Relaxed crystal structures

TiO(OH)2 (Ima2), relaxed in r2SCAN+D4:
{"group": "Ima2", "cell": {"a": 6.144, "b": 8.807, "c": 3.821}, "sites": [["Ti", "4a", 0, 0, 0.055], ["O", "4a", 0, 0, 0.5004], ["O", "4b", 0.25, 0.1511, 0.009], ["O", "4b", 0.25, 0.8514, 0.003], ["H", "4b", 0.25, 0.2261, 0.2065], ["H", "4b", 0.25, 0.7892, 0.7863]]}

MoO3·H2O (P21), relaxed in r2SCAN:
{"group": "P2_1", "cell": {"a": 5.265, "b": 5.128, "c": 5.904, "beta": 113.73}, "sites": [["Mo", "2a", 0.2146, 0, 0.432], ["O", "2a", 0.0691, 0.6847, 0.5548], ["O", "2a", 0.0904, 0.9013, 0.1312], ["O", "2a", 0.393, 0.0661, 0.8662], ["O", "2a", 0.4401, 0.2648, 0.4398], ["H", "2a", 0.2598, 0.0082, 0.9332], ["H", "2a", 0.4469, 0.4556, 0.0496]]}
